Relaxed structures from a DFT study of the recoil ejection of C from the surface of bare 4H-SiC(11-20)

They can include metastable forms, forms that only their symmetry keeps from distorting, and reference structures, such as a clean host or a free molecule. Many lattices were held, and may come from another functional. Learned potentials proposed many of the starting structures, and made any amorphous part.

A slab (56 C and 56 Si atoms), relaxed in r2SCAN with the first 48 atoms held:
112
Lattice="10.6518 0 0 0 10.0683 0 0 0 23.3" pbc="T T F"
C 5.322 3.176 2
C 10.648 3.176 2
C 0.009 8.21 2
C 5.334 8.21 2
C 3.58 0.685 2.093
C 8.906 0.686 2.093
C 1.751 5.72 2.093
C 7.077 5.72 2.093
Si 0.177 4.915 2.233
Si 5.503 4.915 2.233
Si 5.154 9.95 2.233
Si 10.48 9.95 2.233
Si 3.742 2.418 2.278
Si 9.068 2.418 2.278
Si 1.589 7.452 2.278
Si 6.915 7.453 2.278
Si 2.654 0.008 3.533
Si 7.98 0.009 3.532
C 0.896 0.635 3.545
C 6.222 0.635 3.545
Si 0.884 2.519 3.497
Si 6.21 2.519 3.497
Si 2.677 5.043 3.533
Si 8.003 5.043 3.533
C 4.435 5.669 3.545
C 9.761 5.669 3.545
Si 4.447 7.553 3.497
Si 9.773 7.553 3.497
C 2.646 3.164 3.559
C 7.971 3.164 3.559
C 2.685 8.198 3.559
C 8.011 8.198 3.559
C 3.536 0.614 5.109
C 8.862 0.615 5.109
Si 3.553 2.506 5.117
Si 8.879 2.507 5.117
C 0.009 3.133 5.095
C 5.335 3.133 5.095
Si 0.018 5.021 5.114
Si 5.344 5.021 5.114
C 1.795 5.648 5.109
C 7.121 5.649 5.109
Si 1.778 7.54 5.117
Si 7.104 7.541 5.118
C 5.322 8.167 5.096
C 10.648 8.167 5.095
Si 5.313 10.055 5.114
Si 10.639 10.055 5.114
C 0.885 0.617 6.646
C 6.212 0.617 6.646
Si 0.882 2.512 6.646
Si 6.208 2.512 6.646
C 2.659 3.143 6.646
C 7.985 3.143 6.646
Si 2.668 5.03 6.646
Si 7.994 5.03 6.646
C 4.445 5.651 6.646
C 9.771 5.651 6.646
Si 4.449 7.546 6.646
Si 9.775 7.546 6.646
C 2.671 8.177 6.646
C 7.998 8.178 6.646
Si 2.662 10.064 6.646
Si 7.989 10.065 6.646
C 3.536 0.614 8.182
C 8.862 0.614 8.182
Si 3.553 2.506 8.174
Si 8.879 2.506 8.174
C 0.009 3.132 8.196
C 5.335 3.132 8.196
Si 0.018 5.021 8.177
Si 5.344 5.021 8.177
C 1.795 5.648 8.182
C 7.121 5.648 8.182
Si 1.777 7.54 8.174
Si 7.103 7.54 8.175
C 5.322 8.167 8.196
C 10.648 8.166 8.196
Si 5.312 10.055 8.177
Si 10.638 10.055 8.177
C 0.897 0.634 9.748
C 6.222 0.634 9.748
C 2.645 3.163 9.734
C 7.971 3.163 9.734
C 4.434 5.668 9.748
C 9.759 5.668 9.748
C 2.685 8.197 9.734
C 8.011 8.197 9.734
Si 2.655 0.008 9.76
Si 7.98 0.008 9.76
Si 0.884 2.518 9.796
Si 6.209 2.518 9.796
Si 2.676 5.042 9.76
Si 8.002 5.042 9.76
Si 4.447 7.552 9.796
Si 9.772 7.552 9.796
Si 3.742 2.417 11.014
Si 9.068 2.417 11.014
Si 1.587 7.451 11.013
Si 6.913 7.451 11.014
Si 0.177 4.914 11.058
Si 5.503 4.914 11.058
Si 5.153 9.948 11.059
Si 10.479 9.948 11.057
C 3.581 0.686 11.199
C 8.907 0.686 11.199
C 1.749 5.72 11.199
C 7.075 5.72 11.199
C 5.321 3.176 11.292
C 10.647 3.176 11.292
C 0.009 8.21 11.291
C 5.335 8.21 11.292
